Relaxed structures from a DFT study of interstitial H in amorphous In-Zn oxide (In:Zn = 1:3)

They can include metastable forms and reference structures, such as a clean host or a free molecule. Learned potentials proposed many of the starting structures, and made any amorphous part.

A periodic cell (HIn18O81Zn54, charge +1), relaxed in r2SCAN:
154
Lattice="12.4215 0 0 0 12.4215 0 0 0 12.4215" pbc="T T T"
In 9.302 1.063 0.057
Zn 7.334 4.117 0.109
O 3.189 7.288 0.167
Zn 1.237 7.656 0.217
O 10.412 6.551 0.301
Zn 4.785 11.114 0.253
O 0.882 9.765 0.483
O 10.303 11.721 0.531
O 5.942 0.322 0.616
Zn 1.062 2.493 0.637
O 1.765 4.475 0.571
Zn 10.574 4.527 0.595
In 3.79 5.153 0.551
O 0.23 0.631 0.781
O 5.452 9.222 0.831
In 4.52 1.805 0.955
In 1.938 12.038 1.441
O 11.8 3.35 1.603
O 8.777 4.261 1.558
O 7.717 7.032 1.561
O 8.16 10.638 1.56
O 2.605 1.662 1.663
O 5.09 3.651 1.682
O 0.47 6.921 1.841
Zn 6.203 5.822 1.944
Zn 11.024 7.461 1.862
In 3.991 8.272 2
O 8.725 1.179 2.071
In 7.156 8.947 2.13
O 3.777 11.213 2.082
Zn 7.227 12.318 2.067
Zn 11.641 1.327 2.276
Zn 10.039 10.966 2.301
In 0.704 4.922 2.39
O 4.361 6.231 2.416
Zn 0.51 9.411 2.459
O 10.969 9.278 2.632
Zn 8.799 5.815 2.78
Zn 8.448 2.919 2.909
O 2.282 8.64 3.103
O 1.135 11.169 3.247
Zn 2.205 2.28 3.541
Zn 5.048 3.061 3.48
O 2.414 4.251 3.453
O 10.316 6.614 3.527
O 10.796 12.331 3.48
O 5.549 8.558 3.621
Zn 4.428 12.305 3.567
O 7.112 5.659 3.821
O 6.404 12.027 3.793
O 0.398 1.72 3.877
O 6.877 2.49 3.997
O 8.088 8.975 4.029
Zn 3.841 5.534 4.133
Zn 2.667 10.301 4.104
O 3.918 1.613 4.168
Zn 9.383 0.793 4.321
O 12.395 4.692 4.428
In 10.043 8.538 4.547
Zn 5.957 10.25 4.526
Zn 0.127 12.284 4.479
O 9.635 2.774 4.567
Zn 11.594 2.949 4.749
Zn 1.645 7.753 4.735
Zn 6.801 4.186 5.007
In 7.021 7.424 4.992
O 4.834 4.204 5.118
Zn 11.432 6.191 5.12
O 12.16 8.081 5.073
O 4.178 11.001 5.062
Zn 6.626 0.946 5.229
Zn 1.711 4.51 5.341
O 2.652 6.343 5.577
O 2.061 9.333 5.924
O 8.462 0.539 6.027
Zn 4.009 2.59 5.978
O 8.961 7.159 5.99
O 10.309 9.993 6.026
O 6.89 10.168 6.29
O 0.313 11.822 6.317
O 2.217 3.038 6.373
In 12.41 9.751 6.368
O 5.712 6.938 6.609
O 11.294 2.463 6.705
In 9.205 2.722 6.734
Zn 3.445 10.426 6.729
O 5.418 1.459 6.752
O 7.391 3.806 6.778
Zn 3.709 7.471 6.921
H 6.191 10.48 6.883
O 11.772 5.891 7.021
In 8.798 10.999 6.968
Zn 11.644 0.65 7.325
Zn 6.495 5.379 7.567
Zn 11.695 4.024 7.843
Zn 1.136 5.977 7.753
In 9.65 6.417 7.801
O 4.6 9.161 7.786
Zn 1.726 2.538 8.152
In 6.454 8.3 8.244
Zn 4.394 0.571 8.266
In 6.561 2.407 8.291
O 9.832 4.36 8.272
O 3.178 11.514 8.33
O 10.255 11.906 8.286
O 2.46 7.114 8.431
O 0.3 9.797 8.433
O 7.639 6.621 8.625
Zn 1.266 11.691 8.581
O 0.554 1.081 8.678
O 8.581 2.085 8.712
O 7.894 9.881 8.749
O 0.932 4.295 8.776
O 3.421 2.083 9.022
O 5.864 4.245 9.1
O 6.089 0.585 9.335
O 10.45 7.471 9.373
Zn 1.013 8.309 9.391
Zn 11.281 10.656 9.441
Zn 4.039 10.104 9.459
Zn 9.317 0.524 9.611
Zn 6.907 11.245 9.842
Zn 9.165 8.769 9.935
Zn 4.24 3.617 9.988
O 5.45 7.44 10.074
In 9.458 3.578 10.229
O 2.602 9.125 10.325
Zn 6.592 5.771 10.362
In 3.384 7.12 10.43
O 0.358 11.577 10.549
Zn 12.379 1.141 10.624
Zn 2.976 1.275 10.805
O 10.489 1.671 10.805
O 3.224 5.045 10.769
O 0.742 6.906 10.825
O 5.407 10.451 10.762
In 1.066 4.548 10.894
Zn 11.168 6.541 10.888
O 10.437 9.892 10.947
O 8.209 12.126 11.041
O 1.369 2.402 11.125
O 11.277 4.517 11.105
O 8.342 5.211 11.102
Zn 6.443 1.197 11.226
Zn 1.901 10.573 11.338
O 4.682 2.254 11.382
O 7.999 8.641 11.532
Zn 6.053 8.697 11.473
O 7.919 2.489 11.645
O 3.05 12.046 11.896
Zn 8.87 10.473 12.084
Zn 8.556 6.875 12.208
Zn 11.783 10.847 12.181
O 5.864 5.427 12.328

A periodic cell (HIn18O81Zn54, charge +1), relaxed in HSE06:
154
Lattice="12.4215 0 0 0 12.4215 0 0 0 12.4215" pbc="T T T"
In 9.302 1.038 0.023
Zn 7.362 4.112 0.109
O 3.198 7.278 0.163
Zn 1.241 7.629 0.215
O 10.416 6.566 0.308
Zn 4.775 11.125 0.265
In 3.797 5.153 0.546
O 0.851 9.717 0.454
O 10.305 11.705 0.512
O 5.932 0.337 0.62
Zn 1.054 2.509 0.638
O 1.777 4.487 0.569
Zn 10.574 4.543 0.602
O 0.233 0.65 0.792
O 5.439 9.228 0.85
In 4.519 1.815 0.945
In 1.944 12.086 1.44
O 11.812 3.378 1.613
O 8.777 4.269 1.574
O 7.707 7.044 1.563
O 8.154 10.628 1.563
O 2.615 1.687 1.654
O 5.068 3.643 1.681
O 0.477 6.898 1.843
Zn 6.207 5.826 1.944
Zn 11.042 7.457 1.883
O 8.733 1.183 2.012
In 3.997 8.257 2.002
In 7.151 8.948 2.141
O 3.764 11.26 2.084
Zn 7.235 12.324 2.062
Zn 11.64 1.337 2.282
Zn 10.043 10.966 2.288
In 0.713 4.92 2.395
O 4.365 6.231 2.402
Zn 0.52 9.438 2.433
O 10.98 9.283 2.645
Zn 8.794 5.833 2.784
Zn 8.477 2.889 2.901
O 2.294 8.649 3.085
O 1.139 11.189 3.214
Zn 2.207 2.295 3.534
Zn 5.063 3.054 3.479
O 2.409 4.263 3.454
O 10.314 6.621 3.539
O 10.783 12.339 3.473
O 5.562 8.56 3.618
Zn 4.437 12.315 3.583
O 7.116 5.673 3.831
O 6.409 12.034 3.79
O 0.399 1.73 3.878
O 6.893 2.489 3.99
O 8.103 8.944 4.023
Zn 3.848 5.538 4.123
Zn 2.665 10.317 4.08
O 3.914 1.625 4.166
Zn 9.418 0.781 4.388
O 12.399 4.7 4.434
In 10.05 8.534 4.549
Zn 5.948 10.258 4.526
Zn 0.129 12.287 4.456
O 9.643 2.757 4.583
Zn 1.646 7.787 4.739
Zn 11.607 2.96 4.768
Zn 6.811 4.181 4.995
In 7.044 7.425 5.002
O 4.847 4.211 5.101
Zn 11.44 6.197 5.135
O 12.154 8.083 5.096
O 4.175 11 5.056
Zn 6.637 0.95 5.232
Zn 1.722 4.536 5.336
O 2.673 6.37 5.553
O 2.028 9.383 5.893
Zn 4.011 2.611 5.967
O 8.974 7.146 6.003
O 10.293 9.979 6.031
O 8.458 0.525 6.052
O 6.904 10.171 6.271
O 0.268 11.823 6.291
O 2.228 3.079 6.392
In 12.392 9.763 6.365
O 5.74 6.934 6.613
O 11.28 2.466 6.722
In 9.207 2.737 6.745
Zn 3.443 10.41 6.718
O 5.418 1.477 6.754
O 7.401 3.803 6.769
Zn 3.734 7.429 6.926
H 6.205 10.432 6.88
O 11.776 5.887 7.042
In 8.791 10.982 6.968
Zn 11.638 0.645 7.332
Zn 6.518 5.37 7.577
Zn 1.124 5.963 7.813
In 9.647 6.416 7.811
O 4.607 9.145 7.775
Zn 11.683 4.03 7.856
Zn 1.727 2.537 8.155
Zn 4.396 0.577 8.267
In 6.565 2.405 8.279
O 9.821 4.368 8.287
In 6.44 8.278 8.268
O 3.189 11.506 8.32
O 10.232 11.899 8.282
O 2.47 7.104 8.436
O 0.3 9.795 8.42
O 7.637 6.622 8.637
Zn 1.279 11.681 8.592
O 0.558 1.065 8.673
O 8.574 2.101 8.702
O 7.861 9.869 8.734
O 0.917 4.28 8.804
O 3.414 2.074 9.029
O 5.866 4.227 9.093
O 6.096 0.596 9.329
O 10.427 7.457 9.379
Zn 1.034 8.32 9.388
Zn 4.036 10.089 9.448
Zn 11.279 10.658 9.424
Zn 9.302 0.537 9.596
Zn 6.892 11.243 9.842
Zn 9.141 8.758 9.93
Zn 4.239 3.611 9.985
O 5.439 7.436 10.085
In 9.457 3.581 10.234
O 2.607 9.118 10.331
Zn 6.587 5.757 10.372
In 3.381 7.112 10.437
O 0.355 11.563 10.546
Zn 12.376 1.132 10.62
Zn 2.964 1.281 10.816
O 10.481 1.671 10.793
O 3.224 5.045 10.767
O 0.745 6.89 10.813
O 5.395 10.448 10.761
In 1.067 4.544 10.908
Zn 11.17 6.534 10.89
O 10.412 9.892 10.914
O 8.203 12.122 11.03
O 1.354 2.405 11.129
O 11.274 4.51 11.112
O 8.348 5.209 11.106
Zn 6.441 1.205 11.224
O 4.672 2.248 11.382
Zn 1.891 10.557 11.361
O 7.986 8.637 11.531
Zn 6.041 8.706 11.486
O 7.932 2.486 11.625
O 3.03 12.041 11.902
Zn 8.86 10.466 12.08
Zn 11.76 10.795 12.15
Zn 8.561 6.88 12.221
O 5.869 5.405 12.334

A periodic cell (HIn18O81Zn54, charge +1), relaxed in r2SCAN:
154
Lattice="12.4215 0 0 0 12.4215 0 0 0 12.4215" pbc="T T T"
In 9.316 1.072 0.059
Zn 7.336 4.157 0.085
O 10.314 6.607 0.245
O 3.196 7.312 0.162
Zn 1.254 7.704 0.156
Zn 4.766 11.174 0.274
In 3.734 5.188 0.547
O 0.862 9.76 0.472
O 1.741 4.48 0.627
Zn 10.495 4.586 0.648
O 10.303 11.717 0.558
O 5.943 0.37 0.679
Zn 1.024 2.514 0.709
O 5.408 9.29 0.778
O 0.194 0.69 0.871
In 4.533 1.875 1.004
O 7.448 6.98 1.361
In 1.924 12.1 1.474
O 8.704 4.323 1.576
O 8.169 10.659 1.649
O 2.613 1.715 1.702
O 11.752 3.439 1.675
Zn 11.051 7.583 1.667
O 5.067 3.719 1.792
O 0.471 6.972 1.779
Zn 6.089 5.664 1.948
In 4.003 8.314 1.985
In 7.13 8.942 2.03
O 8.731 1.232 2.063
O 3.754 11.259 2.125
Zn 7.24 12.352 2.135
Zn 11.577 1.391 2.34
Zn 10.067 10.972 2.334
In 0.674 5 2.414
O 4.293 6.272 2.438
Zn 0.556 9.421 2.451
O 11.009 9.265 2.633
Zn 8.588 6.048 2.697
Zn 8.458 2.963 2.934
O 2.312 8.678 3.105
O 10.381 6.418 3.202
O 1.118 11.196 3.256
O 2.304 4.294 3.529
H 10.863 5.641 3.536
O 10.771 12.355 3.515
Zn 2.184 2.317 3.576
Zn 5.061 3.018 3.555
O 8.332 8.28 3.641
O 5.596 8.727 3.574
Zn 4.447 12.328 3.596
O 7.014 5.691 3.83
O 0.369 1.775 3.924
O 6.412 12.034 3.868
O 6.897 2.509 4.048
Zn 3.816 5.519 4.146
Zn 2.682 10.358 4.099
O 3.876 1.621 4.222
Zn 9.365 0.778 4.409
O 12.236 4.832 4.489
In 10.153 8.437 4.518
Zn 0.117 12.316 4.488
O 9.626 2.757 4.62
Zn 1.705 7.789 4.741
Zn 11.587 2.999 4.814
Zn 5.947 10.323 4.772
In 6.851 7.542 4.901
Zn 6.781 4.235 5.036
O 4.806 4.204 5.14
O 12.213 8.044 5.066
O 4.172 11.056 5.113
Zn 6.61 0.978 5.291
Zn 1.62 4.596 5.393
Zn 11.517 6.257 5.592
O 2.663 6.36 5.583
O 9.608 6.813 5.885
O 2.037 9.403 5.887
O 10.317 9.952 5.942
O 8.396 0.418 6.043
Zn 3.959 2.634 6.025
O 7.153 9.502 6.096
O 0.282 11.845 6.321
O 2.175 3.134 6.431
In 12.408 9.772 6.351
O 5.66 6.898 6.526
O 5.384 1.508 6.784
O 11.295 2.489 6.76
In 9.217 2.823 6.779
O 7.388 3.857 6.803
Zn 3.433 10.43 6.756
Zn 3.73 7.429 6.934
In 8.746 10.877 6.9
Zn 11.591 0.64 7.343
O 12.005 5.876 7.379
Zn 6.489 5.45 7.581
O 4.527 9.127 7.779
In 9.69 6.431 7.903
Zn 11.735 3.988 7.976
Zn 1.37 5.783 8.004
In 6.494 8.477 7.968
Zn 1.737 2.458 8.169
O 10.221 11.866 8.249
Zn 4.397 0.573 8.301
In 6.546 2.458 8.303
O 9.851 4.371 8.323
O 7.662 6.792 8.434
O 0.301 9.784 8.423
O 3.17 11.528 8.354
O 2.554 7.11 8.486
Zn 1.256 11.671 8.594
O 0.528 1.049 8.687
O 8.571 2.095 8.703
O 7.873 9.996 8.731
O 0.976 4.137 8.927
O 3.423 2.082 9.07
O 5.817 4.298 9.082
O 6.08 0.662 9.371
O 10.403 7.55 9.44
Zn 1.03 8.289 9.373
Zn 11.274 10.653 9.418
Zn 4.03 10.085 9.451
Zn 9.304 0.505 9.578
Zn 6.879 11.318 9.828
Zn 9.1 8.853 9.936
Zn 4.222 3.64 10.027
O 5.489 7.477 10.046
In 9.435 3.569 10.257
O 2.587 9.129 10.345
Zn 6.488 5.792 10.365
In 3.453 7.142 10.445
Zn 12.378 1.137 10.633
O 0.35 11.573 10.566
O 5.376 10.531 10.743
O 10.481 1.652 10.787
O 3.176 5.064 10.786
O 0.714 6.895 10.811
Zn 2.972 1.297 10.857
Zn 11.156 6.555 10.884
O 10.401 9.951 10.936
In 1.031 4.532 10.987
O 8.27 5.254 11.015
O 8.189 12.168 11.063
O 1.348 2.379 11.207
O 11.229 4.526 11.162
Zn 6.446 1.229 11.267
O 4.677 2.283 11.428
Zn 6.032 8.774 11.408
Zn 1.904 10.591 11.351
O 7.941 2.524 11.642
O 7.973 8.742 11.561
O 3.025 12.068 11.945
Zn 8.47 6.909 12.112
Zn 8.85 10.526 12.114
O 5.757 5.3 12.244
Zn 11.758 10.826 12.166

A periodic cell (HIn18O81Zn54, charge +1), relaxed in HSE06:
154
Lattice="12.4215 0 0 0 12.4215 0 0 0 12.4215" pbc="T T T"
Zn 7.378 4.144 0.04
O 10.302 6.616 0.247
O 3.181 7.282 0.16
Zn 1.23 7.67 0.15
Zn 4.757 11.18 0.316
O 0.819 9.708 0.443
O 10.296 11.701 0.53
In 3.741 5.167 0.55
O 5.943 0.374 0.673
Zn 1.002 2.491 0.726
O 1.75 4.471 0.668
Zn 10.478 4.583 0.66
O 5.379 9.297 0.796
O 0.194 0.661 0.91
In 4.543 1.861 1.022
O 7.45 7.01 1.379
In 1.936 12.133 1.491
O 11.744 3.404 1.64
O 8.686 4.317 1.584
O 8.151 10.657 1.635
O 2.627 1.735 1.727
Zn 11.046 7.592 1.679
O 5.011 3.696 1.816
O 0.447 6.941 1.77
Zn 6.097 5.661 1.931
O 8.728 1.237 1.962
In 3.988 8.269 1.964
In 7.117 8.957 2.045
Zn 7.246 12.362 2.133
O 3.763 11.375 2.18
Zn 11.551 1.39 2.345
Zn 10.051 10.989 2.321
In 0.63 4.986 2.416
O 4.297 6.249 2.414
Zn 0.538 9.467 2.423
O 10.995 9.289 2.638
Zn 8.584 6.025 2.684
Zn 8.461 2.899 2.914
O 2.309 8.717 3.046
O 10.317 6.523 3.23
O 1.118 11.214 3.238
O 5.551 8.751 3.546
O 10.732 12.375 3.522
Zn 2.159 2.362 3.57
Zn 5.043 3.031 3.594
H 10.873 5.786 3.591
Zn 4.42 -0.001 3.688
O 2.207 4.329 3.651
O 8.269 8.377 3.723
O 7.022 5.721 3.826
O 0.351 1.798 3.944
O 6.388 12.075 3.86
O 6.886 2.511 4.04
Zn 3.799 5.53 4.144
Zn 2.706 10.377 4.056
O 3.809 1.704 4.34
O 12.007 4.887 4.295
In 10.136 8.413 4.511
Zn 0.111 12.325 4.46
Zn 9.416 0.736 4.57
O 9.58 2.722 4.65
Zn 1.683 7.852 4.702
Zn 11.541 3.057 4.756
Zn 5.938 10.359 4.75
In 6.749 7.567 4.857
Zn 6.839 4.236 5.008
O 4.869 4.269 5.137
O 12.195 8.06 5.076
O 4.166 11.079 5.124
Zn 6.626 0.992 5.307
Zn 1.49 4.753 5.442
O 2.751 6.49 5.479
Zn 11.56 6.279 5.681
O 2.005 9.461 5.854
O 9.711 6.782 5.979
O 10.283 9.902 5.958
O 8.34 0.317 6.078
Zn 3.999 2.783 6.097
O 7.088 9.506 6.111
In 12.379 9.781 6.341
O 0.221 11.839 6.288
O 5.629 6.933 6.501
O 11.312 2.501 6.731
Zn 3.402 10.454 6.749
O 5.407 1.574 6.803
In 9.285 2.974 6.793
O 2.412 3.581 6.798
O 7.435 3.937 6.808
O 0.299 5.464 6.896
Zn 3.662 7.482 6.91
In 8.72 10.819 6.906
Zn 11.572 0.641 7.331
Zn 6.314 5.436 7.533
O 4.471 9.124 7.778
Zn 11.855 4.043 7.898
In 9.44 6.429 7.947
In 6.427 8.495 7.941
Zn 1.961 5.263 7.968
O 10.21 11.843 8.242
Zn 4.439 0.583 8.307
Zn 1.754 2.422 8.262
In 6.605 2.476 8.291
O 9.994 4.459 8.303
O 0.308 9.717 8.401
O 3.188 11.54 8.357
O 7.492 6.766 8.468
O 2.589 6.956 8.503
Zn 1.269 11.625 8.61
O 0.538 1.004 8.651
O 8.634 2.184 8.671
O 7.847 9.953 8.719
O 3.431 2.021 9.132
O 0.924 4.044 9.082
O 5.783 4.271 9.059
O 6.143 0.683 9.345
Zn 1.072 8.154 9.275
O 10.357 7.487 9.398
Zn 11.29 10.624 9.388
Zn 9.309 0.535 9.531
Zn 4.004 10.075 9.461
Zn 6.881 11.306 9.825
Zn 9.095 8.845 9.935
Zn 4.231 3.591 10.065
O 5.453 7.475 10.097
In 9.493 3.584 10.242
Zn 6.477 5.793 10.347
O 2.562 9.081 10.309
In 3.443 7.112 10.459
O 0.357 11.55 10.543
Zn 12.395 1.127 10.601
O 5.369 10.538 10.729
O 10.498 1.647 10.753
O 3.183 5.029 10.814
O 0.694 6.846 10.818
Zn 2.971 1.251 10.911
Zn 11.142 6.542 10.881
O 10.4 9.928 10.902
O 8.281 5.262 10.971
O 8.208 12.163 11.023
In 1.017 4.53 11.059
O 1.355 2.339 11.248
O 11.205 4.513 11.198
Zn 6.46 1.225 11.264
Zn 6.019 8.793 11.418
Zn 1.88 10.524 11.36
O 4.685 2.246 11.456
O 7.974 2.524 11.581
O 7.964 8.74 11.552
O 3.002 12.002 11.974
Zn 8.463 6.911 12.125
Zn 8.85 10.518 12.099
Zn 11.745 10.803 12.134
O 5.778 5.266 12.267
In 9.328 1.052 12.419

A periodic cell (HIn18O81Zn54, charge -1), relaxed in r2SCAN:
154
Lattice="12.4215 0 0 0 12.4215 0 0 0 12.4215" pbc="T T T"
In 9.354 1.009 0.02
Zn 7.322 4.161 0.105
O 3.244 7.323 0.133
O 10.352 6.614 0.242
Zn 1.295 7.658 0.166
Zn 4.734 11.148 0.206
O 6.035 0.246 0.448
O 0.885 9.693 0.414
In 3.815 5.202 0.538
O 10.32 11.628 0.525
O 1.786 4.572 0.598
Zn 10.508 4.615 0.61
Zn 1.112 2.619 0.669
O 0.197 0.8 0.786
O 5.432 9.28 0.784
In 4.667 1.863 1.044
In 1.925 12.195 1.438
O 7.553 6.943 1.488
O 8.107 10.663 1.534
O 2.654 1.778 1.642
O 11.826 3.562 1.582
O 8.73 4.305 1.585
O 5.162 3.809 1.799
O 0.508 7.001 1.802
Zn 11.047 7.508 1.759
In 4.039 8.31 2.017
O 9.479 1.411 2.065
Zn 11.455 1.617 2.146
Zn 6.154 5.655 2.085
In 7.14 8.904 2.075
O 3.764 11.312 2.09
Zn 6.925 12.101 2.06
Zn 9.981 10.977 2.318
In 0.676 5.04 2.443
O 4.322 6.277 2.432
Zn 0.579 9.411 2.392
O 11.049 9.299 2.525
H 5.407 1.248 2.597
Zn 8.768 5.927 2.774
Zn 8.564 2.908 2.94
O 2.327 8.697 3.094
O 1.113 11.218 3.157
O 10.41 6.581 3.376
Zn 2.097 2.289 3.526
Zn 5.068 2.898 3.543
O 2.333 4.262 3.501
O 5.62 8.638 3.596
Zn 4.467 12.386 3.622
O 0.229 1.687 3.771
O 8.305 8.759 3.78
O 7.141 5.717 3.886
O 10.519 11.794 3.941
O 6.503 11.942 3.912
O 6.984 2.487 4.037
Zn 2.668 10.405 4.045
Zn 3.841 5.483 4.119
O 3.716 1.617 4.323
In 10.208 8.58 4.439
Zn 12.389 12.225 4.361
Zn 9.44 0.74 4.507
O 12.327 4.71 4.487
O 9.652 2.691 4.674
Zn 1.68 7.801 4.727
Zn 11.614 2.944 4.831
Zn 5.948 10.215 4.763
Zn 6.81 4.214 5.007
O 4.845 4.157 5.085
In 7.18 7.527 5.051
O 12.201 8.041 5.069
O 4.187 11.042 5.065
Zn 11.257 6.175 5.166
Zn 6.666 0.95 5.28
Zn 1.65 4.581 5.382
O 2.681 6.369 5.542
O 9.211 6.898 5.838
O 2.021 9.435 5.839
Zn 3.933 2.63 6.025
O 8.388 0.454 6.172
O 7.107 9.534 6.206
O 10.298 9.706 6.221
O 0.265 11.838 6.226
In 12.406 9.769 6.367
O 2.187 3.182 6.502
O 5.724 6.885 6.55
Zn 3.43 10.423 6.71
O 5.391 1.496 6.756
O 11.315 2.456 6.779
In 9.222 2.759 6.812
O 7.404 3.828 6.789
Zn 3.758 7.382 6.906
In 8.746 10.851 6.92
O 11.811 5.874 7.06
Zn 11.685 0.616 7.338
Zn 6.54 5.434 7.572
O 4.488 9.094 7.739
Zn 1.147 5.951 7.799
In 9.687 6.441 7.791
Zn 11.701 4.031 7.892
In 6.467 8.454 8.021
O 10.268 11.865 8.236
Zn 4.384 0.592 8.274
In 6.548 2.441 8.27
Zn 1.723 2.552 8.251
O 9.831 4.377 8.302
O 3.186 11.527 8.319
O 2.473 7.098 8.425
O 0.345 9.816 8.437
O 7.673 6.769 8.536
O 0.579 1.055 8.723
Zn 1.291 11.675 8.68
O 8.564 2.11 8.757
O 7.88 9.964 8.778
O 0.912 4.296 8.851
O 3.453 2.114 9.076
O 5.869 4.281 9.078
O 6.078 0.648 9.35
O 10.449 7.506 9.357
Zn 1.031 8.304 9.379
Zn 4.035 10.072 9.402
Zn 11.264 10.636 9.405
Zn 9.364 0.512 9.542
Zn 6.891 11.309 9.844
Zn 9.096 8.753 9.897
Zn 4.281 3.663 10.037
O 5.471 7.499 10.001
In 9.462 3.574 10.258
Zn 6.57 5.831 10.32
O 2.603 9.13 10.318
In 3.438 7.134 10.397
O 0.333 11.551 10.588
Zn 12.412 1.118 10.729
O 3.2 5.075 10.745
O 5.373 10.488 10.705
O 10.512 1.66 10.773
O 0.717 6.911 10.806
Zn 3.005 1.344 10.876
In 1.053 4.596 10.938
Zn 11.144 6.563 10.86
O 10.414 9.846 10.897
O 8.278 12.127 10.994
O 1.379 2.447 11.145
O 11.249 4.544 11.12
O 8.319 5.226 11.054
Zn 6.474 1.252 11.203
Zn 6.029 8.743 11.415
Zn 1.909 10.571 11.357
O 4.698 2.314 11.466
O 7.974 8.663 11.539
O 7.954 2.492 11.704
O 3.01 12.075 11.899
Zn 8.856 10.466 12.053
O 5.808 5.356 12.168
Zn 8.48 6.871 12.189
Zn 11.742 10.669 12.155

A periodic cell (HIn18O81Zn54, charge -1), relaxed in HSE06:
154
Lattice="12.4215 0 0 0 12.4215 0 0 0 12.4215" pbc="T T T"
Zn 7.337 4.163 0.089
O 3.216 7.298 0.144
Zn 1.267 7.632 0.194
Zn 4.791 11.134 0.224
O 10.364 6.584 0.298
O 6.027 0.233 0.433
O 0.843 9.679 0.411
O 10.332 11.736 0.505
O 1.762 4.519 0.605
Zn 10.521 4.554 0.639
In 3.793 5.186 0.56
Zn 1.095 2.549 0.674
O 0.281 0.695 0.812
O 5.428 9.249 0.778
In 4.719 1.861 1.062
O 7.562 6.961 1.503
O 8.156 10.628 1.534
In 2.025 12.178 1.456
O 2.703 1.766 1.629
O 11.787 3.399 1.629
O 8.731 4.271 1.593
O 5.142 3.819 1.81
O 0.495 6.911 1.815
Zn 11.073 7.495 1.816
O 8.665 1.196 1.972
In 4.037 8.305 2.008
Zn 6.148 5.681 2.068
In 7.136 8.927 2.075
O 3.797 11.27 2.124
Zn 7.17 12.304 2.054
Zn 11.627 1.35 2.27
Zn 10.022 10.973 2.269
In 0.652 4.952 2.432
O 4.321 6.289 2.422
Zn 0.584 9.489 2.39
H 5.481 1.28 2.591
O 11.056 9.323 2.582
Zn 8.758 5.914 2.769
Zn 8.453 2.87 2.933
O 2.317 8.693 3.067
O 1.168 11.241 3.18
O 10.386 6.577 3.42
Zn 2.216 2.318 3.511
O 2.345 4.288 3.485
O 10.763 12.353 3.456
Zn 5.085 2.933 3.562
O 5.618 8.643 3.584
Zn 4.547 12.378 3.604
O 8.287 8.761 3.786
O 0.398 1.743 3.865
O 7.141 5.738 3.899
O 6.537 11.956 3.896
Zn 2.737 10.387 4.019
O 6.95 2.532 4.146
Zn 3.83 5.524 4.116
O 3.791 1.609 4.342
Zn 0.133 12.296 4.429
Zn 9.396 0.698 4.458
O 12.335 4.703 4.474
In 10.175 8.527 4.458
O 9.65 2.681 4.613
Zn 1.669 7.829 4.723
Zn 5.989 10.235 4.727
Zn 11.604 2.936 4.785
In 7.16 7.543 5.045
O 4.816 4.203 5.099
Zn 6.768 4.268 5.051
O 12.182 8.043 5.113
O 4.223 11.039 5.07
Zn 11.311 6.176 5.187
Zn 6.645 0.94 5.294
Zn 1.666 4.576 5.357
O 2.668 6.394 5.537
O 2.008 9.47 5.815
O 9.211 7.005 5.904
Zn 3.952 2.655 6.032
O 10.327 9.969 5.961
O 8.424 0.387 6.088
O 7.108 9.533 6.21
In 12.404 9.782 6.348
O 0.254 11.85 6.266
O 2.227 3.249 6.55
O 5.735 6.883 6.553
O 11.272 2.46 6.75
In 9.206 2.788 6.749
Zn 3.454 10.408 6.696
O 5.403 1.516 6.789
O 7.414 3.864 6.812
Zn 3.756 7.354 6.924
In 8.735 10.826 6.919
O 11.81 5.854 7.079
Zn 11.621 0.624 7.345
Zn 6.537 5.45 7.62
O 4.49 9.07 7.741
Zn 1.15 5.895 7.845
In 9.678 6.433 7.822
Zn 11.68 4.013 7.883
In 6.468 8.455 8.007
O 10.243 11.841 8.241
Zn 4.385 0.594 8.291
Zn 1.729 2.549 8.262
In 6.564 2.452 8.281
O 9.816 4.381 8.311
O 3.186 11.517 8.307
O 2.463 7.07 8.445
O 0.308 9.788 8.41
O 7.669 6.793 8.547
Zn 1.284 11.68 8.623
O 0.551 1.058 8.689
O 8.578 2.096 8.674
O 7.888 9.954 8.757
O 0.87 4.261 8.889
O 3.431 2.085 9.112
O 5.857 4.266 9.094
O 6.088 0.655 9.342
O 10.44 7.489 9.385
Zn 1.026 8.293 9.377
Zn 4.013 10.049 9.399
Zn 11.268 10.634 9.417
Zn 9.341 0.522 9.532
Zn 6.885 11.298 9.84
Zn 9.098 8.753 9.921
O 5.435 7.465 10.014
Zn 4.264 3.646 10.053
In 9.443 3.582 10.247
O 2.585 9.11 10.321
Zn 6.541 5.823 10.36
In 3.412 7.114 10.421
O 0.347 11.556 10.551
Zn 12.379 1.128 10.656
O 5.379 10.455 10.676
O 10.476 1.669 10.779
O 3.18 5.058 10.772
O 0.707 6.883 10.819
Zn 2.994 1.327 10.925
Zn 11.139 6.543 10.901
O 10.413 9.867 10.92
In 1.04 4.569 10.962
O 8.269 12.118 10.974
O 8.317 5.248 11.054
Zn 6.427 1.243 11.201
O 1.346 2.417 11.154
O 11.232 4.516 11.154
Zn 6.031 8.725 11.403
Zn 1.894 10.553 11.369
O 4.672 2.316 11.492
O 7.973 8.652 11.538
O 7.928 2.528 11.594
O 3.029 12.027 11.912
Zn 8.862 10.483 12.061
Zn 11.751 10.762 12.146
O 5.798 5.354 12.21
Zn 8.503 6.877 12.216
In 9.258 1.032 12.419
